Relaxed structures from a DFT study of these cases:
- an O vacancy with added H near the interface of amorphous HfO2 on amorphous InGa3Zn2O8
- an O vacancy near the interface of amorphous HfO2 on amorphous InGa3Zn2O8

They can include metastable forms and reference structures, such as a clean host or a free molecule. Learned potentials proposed many of the starting structures, and made any amorphous part.

A periodic cell (Ga30HHf40In10O159Zn20, charge +3), relaxed in r2SCAN:
260
Lattice="11 0 0 0 11 0 0 0 25.96" pbc="T T T"
Ga 0.841 4.831 0.242
O 0.652 1.339 0.364
Ga 1.825 9.366 0.544
O 4.319 0.013 0.644
O 4.439 5.825 0.569
O 0.569 8.035 0.818
O 3.483 8.486 0.846
Zn 4.832 1.912 1.046
O 10.279 5.826 0.971
In 9.761 2.415 1.109
O 7.692 9.971 1.318
O 1.853 5.488 1.69
Zn 7.3 0.833 1.764
O 7.13 5.782 1.79
Zn 7.059 7.939 1.791
In 9.785 9.812 1.844
O 1.04 10.363 1.93
Ga 1.432 1.284 2.131
Ga 4.513 9.767 2.074
O 3.185 2.022 2.178
O 6.33 2.504 2.212
Ga 0.564 6.769 2.296
O 9.009 7.771 2.284
O 0.613 3.026 2.373
In 3.528 6.734 2.389
O 9.348 0.859 2.506
Ga 8.918 5.611 2.522
O 8.949 3.719 2.566
Zn 2.647 3.82 2.72
Zn 5.994 4.387 2.681
O 5.234 8.057 2.84
O 5.77 -0.001 3.004
O 1.79 7.853 3.123
O 4.246 4.898 3.368
O 3.352 10.162 3.451
O 10.618 5.81 3.567
Zn 4.085 0.987 3.701
Ga 1.542 9.641 3.724
Zn 7.835 2.692 3.763
Ga 0.16 4.06 3.881
O 10.32 9.605 3.97
O 1.201 0.746 4.066
O 8.212 6.046 4.281
In 10.132 0.737 4.543
In 9.07 7.936 4.487
Ga 6.747 10.617 4.487
O 1.899 4.244 4.572
Ga 5.436 7.862 4.709
O 7.109 8.854 4.676
O 6.54 3.669 4.832
O 3.49 6.888 4.883
O 8.039 0.963 4.953
O 10.196 2.955 5.014
Ga 3.454 5.047 5.173
O 3.732 1.965 5.25
Ga 7.236 5.197 5.534
O 1.633 9.3 5.586
O 5.917 6.432 5.718
O 5.905 0.197 6.013
In 1.959 1.231 6.011
Zn 5.122 2.917 6.106
Ga 2.772 8.01 6.132
O 4.588 8.67 6.358
O 9.742 7.88 6.457
O 10.842 0.297 6.564
Zn 0.036 9.281 6.691
Ga 7.473 1.047 6.811
Ga 10.459 3.368 6.794
O 4.118 4.511 6.831
Ga 4.761 10.345 7.145
O 7.942 5.149 7.247
O 1.088 2.646 7.28
O 10.53 5.114 7.301
O 3.055 0.001 7.403
Zn 5.67 7.203 7.423
O 6.348 2.341 7.514
O 9.119 2.273 7.575
Ga 9.126 6.587 7.613
O 2.041 7.42 7.715
O 8.342 10.704 7.804
Ga 9.957 0.587 8.225
Zn 0.938 5.861 8.253
O 7.417 7.599 8.261
In 7.726 3.578 8.661
O 0.39 9.816 8.67
O 5.8 10.389 8.653
Ga 4.234 4.636 8.769
O 4.568 6.613 8.902
Ga 7.469 9.375 8.884
Ga 2.208 10.311 8.897
Zn 1.786 2.617 8.996
O 3.789 2.844 9.148
Zn 5.455 1.542 9.161
O 10.204 6.883 9.208
Ga 2.864 7.367 9.447
O 6.046 4.575 9.634
O 2.376 5.443 9.581
O 3.481 9.153 9.563
O 1.959 0.749 9.972
O 7.185 2.006 10.041
Ga 10.727 8.662 10.009
O 9.907 0.995 10.058
In 6.336 6.61 10.217
O 8.961 9.296 10.163
O 8.868 4.149 10.45
O 6.442 8.796 10.517
O 1.348 7.83 10.606
O 1.126 3.106 10.733
Ga 9.567 5.867 10.676
Ga 4.889 9.881 10.655
O 4.861 0.708 10.806
Ga 8.29 0.898 11.008
Zn 0.493 0.419 11.136
In 3.309 1.972 11.213
O 8.159 6.826 11.244
Ga 1.845 4.767 11.35
Zn 7.144 3.455 11.485
O 3.532 4.005 11.693
O 0.012 5.313 11.657
Ga 7.971 8.755 11.725
In 10.229 3.128 11.937
O 5.096 6.652 11.913
O 0.099 9.603 11.89
O 7.722 10.639 12.23
O 4.516 9.358 12.375
O 8.256 2.09 12.496
Ga 1.131 8.037 12.492
Ga 4.693 5.044 12.562
O 10.887 1.278 12.792
O 2.143 6.324 12.845
O 2.733 0.93 12.931
O 6.203 4.077 12.985
Zn 5.683 8.058 13.194
O 1.289 3.699 13.31
O 10.579 7.374 13.373
O 7.594 8.232 13.451
Zn 10.304 10.404 13.451
Zn 3.39 10.202 13.556
O 9.715 4.197 13.752
Hf 0.284 5.506 13.817
Hf 7.363 0.797 14.044
Hf 1.434 1.911 14.07
O 2.067 8.612 14.088
O 4.325 5.204 14.45
Zn 8.871 7.28 14.501
O 5.629 2.028 14.73
Hf 3.169 6.905 14.713
O 8.873 10.673 14.742
Hf 5.826 4.008 15.01
O 4.914 7.915 14.989
O 0.509 10.901 15.092
O 6.059 10.607 15.23
O 8.347 2.127 15.333
O 7.456 5.083 15.378
O 1.667 5.642 15.373
O 2.86 2.317 15.539
O 3.298 10.486 15.486
O 0.121 2.377 15.647
O 10.096 5.936 15.583
Hf 9.287 3.968 15.738
Hf 4.511 0.94 16.057
Hf 9.858 0.858 16.093
Hf 1.556 9.5 16.13
O 7.828 7.655 16.257
Hf 6.09 8.908 16.412
O 2.65 7.672 16.626
O 10.934 8.153 16.688
Hf 0.677 6.261 17.037
Hf 1.744 3.034 17.138
O 10.967 4.176 17.108
O 5.668 4.18 17.177
Hf 7.098 5.935 17.301
O 5.885 1.167 17.547
O 10.088 10.44 17.533
O 8.465 4.423 17.597
O 5.45 7.187 17.582
Hf 9.148 8.539 17.768
O 7.482 9.735 17.816
O 9.469 1.916 17.877
O 3.482 1.989 17.908
O 4.904 9.702 17.91
O 2.124 10.205 17.858
O 2.171 4.851 18.031
O 0.986 1.782 18.511
Hf 3.673 8.054 18.452
Hf 5.266 2.787 18.668
O 8.223 6.902 18.697
Hf 9.955 3.74 18.876
O 10.705 5.851 18.885
O 1.646 7.568 19.005
Hf 10.094 0.508 19.236
Hf 6.417 10.934 19.195
Hf 2.656 0.546 19.316
O 10.11 8.507 19.547
O 6.944 2.106 19.681
O 3.807 6.444 19.766
Hf 1.692 5.659 19.891
O 4.63 0.993 19.966
O 3.228 9.479 20.077
O 8.373 10.844 20.091
O 8.65 4.584 20.193
O 0.789 10.896 20.23
O 0.584 3.961 20.28
O 4.602 3.676 20.363
Hf 9.449 6.554 20.45
O 9.742 2.166 20.511
Hf 0.965 8.836 20.543
H 7.085 5.318 20.864
O 6.148 9.791 20.919
O 2.41 1.872 21.042
Hf 7.779 3.019 21.267
O 0.365 6.861 21.263
O 8.038 7.716 21.311
Hf 0.544 2.362 21.546
Hf 4.477 5.447 21.454
O 6.643 4.957 21.654
O 2.462 5.48 21.764
Hf 8.15 9.665 21.799
Hf 4.356 9.121 21.861
O 10.294 9.508 21.931
Hf 4.255 2.063 21.967
O 5.291 7.238 22.059
O 2.28 8.434 22.134
O 9.09 5.71 22.448
O 4.211 0.049 22.478
O 6.291 2.189 22.454
O 4.248 3.987 22.933
O 8.74 2.804 23.02
Hf 7.286 6.757 23.029
O 0.464 3.525 23.122
Hf 1.55 6.784 23.107
O 0.455 0.962 23.186
O 7.292 8.716 23.506
O 8.694 10.787 23.478
Hf 10.684 10.185 23.765
Hf 9.618 4.439 23.948
O 3.169 1.759 23.992
O 0.282 8.215 23.975
O 4.292 9.009 23.969
O 3.152 6.391 24.24
Hf 7.12 2.201 24.44
O 5.845 5.946 24.383
O 0.294 5.81 24.549
O 6.079 0.325 24.635
Hf 3.923 10.925 24.567
Hf 1.268 2.205 24.656
O 8.496 6.498 24.766
Hf 4.131 4.496 24.892
O 1.913 10.308 24.932
O 7.993 3.939 25.093
Hf 7.514 10.005 25.183
Hf 4.646 7.497 25.285
O 5.421 3.003 25.416
O 10.657 3.493 25.527
O 2.309 3.848 25.476
Hf 10.174 7.38 25.457
O 9.615 9.443 25.524
O 8.224 1.252 25.868
Zn 7.096 5.438 25.892
O 6.324 8.37 25.931

A periodic cell (Ga30HHf40In10O159Zn20, charge +3), relaxed in HSE06:
260
Lattice="11 0 0 0 11 0 0 0 25.96" pbc="T T T"
Ga 0.842 4.854 0.218
O 0.645 1.338 0.369
O 4.421 5.843 0.587
Ga 1.818 9.354 0.558
O 4.312 0.016 0.653
O 0.591 8.003 0.795
O 3.483 8.498 0.856
O 10.269 5.837 0.952
Zn 4.816 1.912 1.061
In 9.758 2.423 1.114
O 7.705 9.968 1.31
Zn 7.303 0.83 1.75
O 1.838 5.477 1.685
O 7.136 5.782 1.784
Zn 7.059 7.935 1.802
In 9.766 9.814 1.861
O 1.009 10.348 1.936
Ga 1.412 1.271 2.139
Ga 4.5 9.765 2.081
O 3.161 2.014 2.187
O 6.318 2.497 2.225
Ga 0.549 6.759 2.283
O 9.012 7.774 2.312
O 0.594 2.999 2.392
In 3.511 6.735 2.387
O 9.344 0.864 2.514
Ga 8.913 5.607 2.53
O 8.94 3.718 2.563
Zn 2.624 3.818 2.716
Zn 5.982 4.391 2.672
O 5.212 8.053 2.85
O 5.758 10.989 3.005
O 1.776 7.843 3.11
O 4.228 4.902 3.362
O 3.328 10.162 3.443
O 10.614 5.786 3.547
Zn 4.064 0.982 3.701
Ga 1.53 9.629 3.723
Zn 7.821 2.691 3.761
Ga 0.148 4.045 3.882
O 10.284 9.61 3.981
O 1.183 0.728 4.081
O 8.219 6.044 4.295
In 10.117 0.731 4.546
In 9.04 7.944 4.496
Ga 6.73 10.616 4.488
O 1.886 4.237 4.572
Ga 5.418 7.857 4.711
O 7.086 8.855 4.67
O 6.538 3.676 4.839
O 3.476 6.881 4.889
O 8.023 0.953 4.961
O 10.189 2.944 5.02
Ga 3.437 5.045 5.163
O 3.727 1.941 5.267
Ga 7.23 5.202 5.539
O 1.601 9.267 5.575
O 5.914 6.437 5.719
O 5.892 0.181 6.018
In 1.946 1.234 6.005
Zn 5.115 2.919 6.105
Ga 2.754 8.002 6.129
O 4.565 8.665 6.351
O 9.71 7.871 6.459
O 10.806 0.289 6.57
Zn 0.009 9.278 6.684
Ga 7.449 1.037 6.81
Ga 10.443 3.357 6.796
O 4.105 4.513 6.821
Ga 4.738 10.337 7.139
O 1.067 2.623 7.275
O 7.929 5.141 7.255
O 10.514 5.1 7.304
Zn 5.649 7.2 7.425
O 3.027 10.981 7.385
O 6.338 2.33 7.521
O 9.099 2.278 7.586
Ga 9.11 6.575 7.614
O 2.033 7.406 7.71
O 8.307 10.707 7.817
Ga 9.92 0.59 8.218
Zn 0.917 5.866 8.245
O 7.389 7.593 8.27
In 7.707 3.573 8.67
O 0.379 9.793 8.668
O 5.77 10.366 8.65
Ga 4.23 4.639 8.757
O 4.548 6.61 8.911
Ga 7.446 9.363 8.887
Ga 2.183 10.306 8.884
Zn 1.78 2.608 8.986
Zn 5.45 1.541 9.174
O 3.778 2.854 9.153
O 10.176 6.867 9.213
Ga 2.839 7.362 9.441
O 6.036 4.587 9.613
O 2.357 5.441 9.576
O 3.446 9.146 9.559
O 1.944 0.746 9.956
O 9.885 0.972 10.048
Ga 10.705 8.653 10.002
O 7.168 2.018 10.062
In 6.317 6.606 10.219
O 8.938 9.274 10.157
O 8.851 4.141 10.469
O 6.418 8.791 10.524
O 1.321 7.818 10.607
Ga 4.859 9.871 10.641
O 1.1 3.105 10.718
Ga 9.547 5.857 10.685
O 4.831 0.695 10.799
Ga 8.283 0.908 11.009
Zn 0.479 0.414 11.125
In 3.29 1.968 11.195
O 8.138 6.821 11.238
Ga 1.827 4.756 11.324
Zn 7.161 3.466 11.52
O 3.501 3.99 11.703
O 0.001 5.305 11.655
Ga 7.95 8.757 11.719
O 5.11 6.597 11.926
O 0.071 9.59 11.885
In 10.239 3.129 11.958
O 7.737 10.644 12.228
O 4.466 9.325 12.351
O 8.258 2.087 12.505
Ga 1.091 8.025 12.488
Ga 4.674 5.003 12.583
O 10.881 1.277 12.782
O 2.125 6.322 12.845
O 2.699 0.931 12.887
O 6.157 4.007 13.026
Zn 5.658 8.043 13.166
O 1.263 3.672 13.311
O 10.556 7.345 13.372
O 7.571 8.23 13.443
Zn 10.259 10.435 13.422
Zn 3.365 10.213 13.521
O 9.697 4.198 13.753
Hf 0.284 5.481 13.81
Hf 7.362 0.827 14.048
Hf 1.44 1.888 14.084
O 2.018 8.6 14.089
O 4.31 5.191 14.463
Zn 8.868 7.279 14.483
Hf 3.147 6.897 14.691
O 8.847 10.683 14.745
O 5.631 2.011 14.841
O 4.899 7.899 14.971
Hf 5.797 3.991 15.052
O 0.476 10.904 15.08
O 6.055 10.593 15.177
O 8.351 2.126 15.341
O 7.432 5.053 15.409
O 1.67 5.624 15.359
O 3.204 10.527 15.43
O 2.848 2.294 15.555
O 0.103 2.378 15.633
O 10.115 5.9 15.585
Hf 9.3 3.953 15.75
Hf 4.556 0.807 16.143
Hf 9.853 0.855 16.093
Hf 1.518 9.483 16.084
O 7.862 7.64 16.259
Hf 6.131 8.894 16.34
O 2.609 7.671 16.586
O 10.925 8.122 16.703
Hf 0.668 6.224 17.018
Hf 1.769 3.004 17.133
O 10.991 4.145 17.13
O 5.647 4.266 17.262
Hf 7.117 5.93 17.323
O 10.096 10.422 17.516
O 6.006 1.203 17.585
O 8.485 4.428 17.598
O 5.451 7.308 17.6
O 4.808 9.876 17.575
Hf 9.144 8.541 17.789
O 3.545 1.949 17.904
O 9.507 1.903 17.88
O 7.446 9.71 17.852
O 2.213 10.038 17.869
O 2.207 4.843 18.015
Hf 3.634 8.297 18.323
O 1.065 1.658 18.432
Hf 5.316 2.768 18.69
O 8.238 6.897 18.699
H 4.293 5.782 18.825
Hf 9.97 3.709 18.904
O 10.75 5.846 18.896
O 1.758 7.574 19.095
Hf 10.186 0.501 19.231
Hf 6.56 0.032 19.257
Hf 2.724 0.515 19.312
O 10.127 8.488 19.547
O 3.951 6.28 19.578
O 6.993 2.171 19.75
Hf 1.696 5.634 19.881
O 4.696 1.005 19.967
O 3.439 9.502 20.035
O 8.457 10.846 20.092
O 0.663 3.923 20.247
O 8.714 4.574 20.187
O 0.876 10.831 20.198
O 4.684 3.671 20.396
O 9.9 2.124 20.466
Hf 9.432 6.517 20.451
Hf 0.924 8.8 20.57
O 6.224 9.852 20.938
O 2.444 1.831 21.002
O 0.365 6.829 21.28
O 8.089 7.733 21.327
Hf 7.604 3.276 21.359
Hf 4.614 5.377 21.54
Hf 0.586 2.35 21.557
O 2.57 5.614 21.692
Hf 8.181 9.671 21.83
O 6.623 4.986 21.865
Hf 4.423 9.139 21.863
O 10.331 9.521 21.944
Hf 4.253 2.04 22.006
O 5.277 7.265 22.002
O 2.314 8.464 22.092
O 9.112 5.687 22.428
O 4.238 0.053 22.503
O 6.238 2.199 22.524
O 8.69 2.859 22.984
O 4.179 3.976 22.96
Hf 7.292 6.707 22.965
O 0.464 3.524 23.125
Hf 1.592 6.813 23.09
O 0.481 0.966 23.195
O 7.279 8.719 23.492
O 8.732 10.772 23.509
Hf 10.722 10.187 23.787
Hf 9.621 4.442 23.946
O 3.159 1.74 23.997
O 0.32 8.222 23.967
O 4.297 9.011 23.977
O 3.159 6.394 24.254
O 5.826 5.976 24.404
Hf 7.108 2.215 24.468
O 0.318 5.816 24.527
Hf 3.926 10.916 24.586
O 6.092 0.322 24.67
Hf 1.267 2.218 24.672
O 8.522 6.476 24.719
Hf 4.129 4.521 24.923
O 1.914 10.301 24.95
O 8.011 3.933 25.115
Hf 7.527 9.986 25.169
Hf 4.659 7.509 25.295
O 5.411 3.019 25.436
Hf 10.191 7.375 25.432
O 10.666 3.5 25.533
O 2.314 3.848 25.487
O 9.635 9.422 25.531
O 8.236 1.272 25.883
Zn 7.131 5.463 25.874
O 6.337 8.365 25.943

A periodic cell (Ga30HHf40In10O159Zn20, charge +3), relaxed in HSE06:
260
Lattice="11 0 0 0 11 0 0 0 25.96" pbc="T T T"
Ga 0.838 4.865 0.221
O 0.625 1.34 0.382
Ga 1.809 9.365 0.548
O 4.326 0.028 0.646
O 4.4 5.852 0.584
O 0.624 7.974 0.742
O 10.241 5.844 0.947
O 3.478 8.512 0.861
Zn 4.796 1.935 1.047
In 9.742 2.422 1.125
O 7.67 9.975 1.314
Zn 7.269 0.84 1.746
O 1.821 5.48 1.693
O 7.132 5.806 1.786
Zn 7.051 7.95 1.803
In 9.74 9.843 1.866
O 0.979 10.339 1.929
Ga 1.398 1.275 2.141
Ga 4.494 9.775 2.076
O 3.147 2.02 2.182
O 6.293 2.51 2.224
Ga 0.53 6.769 2.27
O 9.027 7.801 2.293
O 0.581 3.002 2.405
In 3.496 6.745 2.381
O 9.315 0.873 2.525
Ga 8.907 5.601 2.526
O 8.913 3.717 2.564
Zn 2.616 3.825 2.713
Zn 5.973 4.407 2.661
O 5.206 8.063 2.847
O 5.747 10.998 3.017
O 1.752 7.849 3.105
O 4.222 4.91 3.356
O 3.308 10.176 3.423
O 10.604 5.79 3.541
Zn 4.055 0.991 3.693
Ga 1.513 9.634 3.717
Zn 7.797 2.688 3.759
Ga 0.152 4.056 3.891
O 10.277 9.625 3.99
O 1.175 0.73 4.077
O 8.21 6.059 4.282
In 9.046 7.95 4.488
Ga 6.729 10.62 4.491
In 10.112 0.744 4.553
O 1.889 4.25 4.574
Ga 5.421 7.858 4.703
O 7.09 8.858 4.661
O 6.532 3.682 4.843
O 3.478 6.894 4.877
O 8.02 0.959 4.966
O 10.194 2.951 5.025
Ga 3.443 5.056 5.157
O 3.726 1.935 5.27
Ga 7.234 5.206 5.534
O 1.609 9.281 5.572
O 5.915 6.439 5.715
O 5.9 0.18 6.027
In 1.949 1.219 6.006
Zn 5.115 2.917 6.105
Ga 2.763 8.014 6.122
O 4.574 8.67 6.347
O 9.725 7.87 6.451
O 10.814 0.292 6.573
Zn 0.016 9.282 6.683
Ga 7.454 1.034 6.816
Ga 10.458 3.356 6.8
O 4.108 4.515 6.813
Ga 4.749 10.335 7.149
O 7.951 5.139 7.242
O 1.078 2.615 7.279
O 10.536 5.101 7.297
Zn 5.665 7.212 7.418
O 3.039 10.98 7.391
O 6.348 2.333 7.522
O 9.114 2.28 7.59
Ga 9.133 6.57 7.605
O 2.052 7.41 7.704
O 8.322 10.708 7.82
Ga 9.932 0.597 8.222
Zn 0.942 5.868 8.233
O 7.411 7.59 8.263
In 7.723 3.575 8.666
Ga 4.245 4.642 8.744
O 0.4 9.789 8.669
O 5.789 10.357 8.655
O 4.568 6.614 8.9
Ga 7.471 9.359 8.886
Ga 2.202 10.302 8.891
Zn 1.806 2.599 8.985
Zn 5.463 1.561 9.178
O 3.794 2.857 9.151
O 10.2 6.862 9.206
Ga 2.865 7.363 9.434
O 6.052 4.59 9.588
O 2.381 5.437 9.563
O 3.47 9.147 9.561
O 1.963 0.741 9.966
Ga 10.734 8.64 9.998
O 9.901 0.969 10.054
O 7.193 2.014 10.065
In 6.346 6.604 10.2
O 8.971 9.269 10.158
O 8.88 4.132 10.463
O 6.454 8.789 10.518
O 1.351 7.811 10.602
Ga 4.894 9.876 10.627
O 1.12 3.097 10.718
Ga 9.574 5.849 10.679
O 4.848 0.7 10.789
Ga 8.301 0.901 11.022
Zn 0.49 0.398 11.122
In 3.305 1.959 11.206
O 8.164 6.811 11.229
Ga 1.848 4.753 11.304
Zn 7.203 3.451 11.522
O 0.033 5.304 11.647
O 3.513 3.983 11.699
Ga 7.984 8.748 11.714
O 5.12 6.605 11.894
O 0.112 9.584 11.891
In 10.268 3.117 11.955
O 7.759 10.633 12.241
O 4.527 9.345 12.345
O 8.29 2.073 12.518
Ga 1.138 8.022 12.485
Ga 4.692 5.011 12.552
O 10.913 1.261 12.787
O 2.157 6.317 12.845
O 2.738 0.917 12.912
O 6.184 4.028 12.987
Zn 5.691 8.034 13.141
O 1.281 3.663 13.32
O 10.596 7.349 13.361
O 7.602 8.22 13.434
Zn 3.413 10.196 13.531
Zn 10.344 10.405 13.463
O 9.723 4.202 13.732
Hf 0.315 5.485 13.803
Hf 7.413 0.777 14.068
Hf 1.455 1.876 14.08
O 2.085 8.602 14.08
O 4.337 5.188 14.436
Zn 8.892 7.254 14.463
Hf 3.179 6.885 14.694
O 5.675 2 14.776
O 8.919 10.661 14.772
O 4.934 7.884 14.945
Hf 5.828 3.989 15.012
O 0.541 10.897 15.113
O 6.106 10.59 15.264
O 8.394 2.099 15.356
O 7.463 5.037 15.381
O 1.699 5.62 15.358
O 2.901 2.282 15.526
O 3.349 10.479 15.465
O 10.137 5.913 15.568
O 0.135 2.358 15.654
Hf 9.324 3.955 15.725
Hf 9.887 0.841 16.138
Hf 4.577 0.896 16.091
Hf 1.609 9.488 16.116
O 7.862 7.595 16.229
Hf 6.134 8.815 16.352
O 2.681 7.653 16.617
O 10.979 8.144 16.671
Hf 0.71 6.24 17.02
Hf 1.785 3.029 17.108
O 0.013 4.161 17.087
O 5.669 4.163 17.178
Hf 7.14 5.874 17.31
O 5.971 1.178 17.631
O 8.526 4.388 17.571
O 5.492 7.168 17.555
O 10.084 10.429 17.568
Hf 9.191 8.516 17.732
O 7.489 9.648 17.779
O 2.183 10.206 17.829
O 3.515 1.953 17.881
O 4.937 9.668 17.874
O 9.413 1.875 17.959
O 2.206 4.848 18.019
O 1.02 1.8 18.462
Hf 3.685 8.023 18.457
Hf 5.216 2.799 18.681
O 8.26 6.893 18.673
Hf 10.083 3.696 18.886
O 10.77 5.846 18.868
H 7.749 2.367 18.965
O 1.677 7.58 19.014
Hf 6.304 10.717 19.13
Hf 10.034 0.449 19.325
Hf 2.661 0.538 19.311
O 10.11 8.516 19.523
O 7.081 2.528 19.655
O 3.837 6.428 19.74
O 4.716 1.005 19.947
Hf 1.721 5.667 19.888
O 8.78 4.588 20.086
O 3.273 9.485 20.056
O 8.245 10.863 20.066
O 0.816 10.862 20.174
O 0.673 3.954 20.283
O 4.596 3.653 20.382
Hf 9.431 6.518 20.401
O 9.888 2.128 20.509
Hf 0.938 8.827 20.534
O 6.109 9.69 20.898
O 2.445 1.827 21.028
O 0.329 6.856 21.263
O 8.133 7.716 21.371
Hf 7.729 3.514 21.476
Hf 4.521 5.452 21.456
Hf 0.594 2.368 21.57
O 6.533 5.077 21.774
O 2.475 5.545 21.761
Hf 8.106 9.674 21.819
Hf 4.319 9.129 21.89
O 10.263 9.598 21.882
Hf 4.277 2.08 21.995
O 5.227 7.275 22.103
O 2.25 8.461 22.119
O 8.948 5.456 22.361
O 4.246 0.065 22.495
O 6.29 2.286 22.451
O 4.179 4 22.937
Hf 7.217 6.714 22.958
O 8.704 2.84 23.084
Hf 1.545 6.8 23.1
O 0.464 0.964 23.199
O 0.446 3.519 23.155
O 7.231 8.727 23.486
O 8.679 10.772 23.496
Hf 10.661 10.201 23.749
O 0.222 8.227 23.921
O 3.148 1.761 23.997
Hf 9.595 4.454 24.023
O 4.246 9.028 23.996
O 3.125 6.414 24.264
O 5.817 5.966 24.424
Hf 7.1 2.213 24.459
O 0.283 5.828 24.535
O 6.077 0.341 24.638
Hf 3.91 10.942 24.581
Hf 1.254 2.216 24.678
O 8.532 6.453 24.654
Hf 4.111 4.522 24.887
O 1.904 10.321 24.951
O 7.99 3.926 25.179
Hf 7.492 9.994 25.171
Hf 4.632 7.513 25.295
O 5.391 3.023 25.416
Hf 10.155 7.404 25.438
O 2.299 3.858 25.482
O 9.602 9.439 25.533
O 10.663 3.501 25.563
O 8.213 1.26 25.884
Zn 7.1 5.471 25.881
O 6.328 8.359 25.932
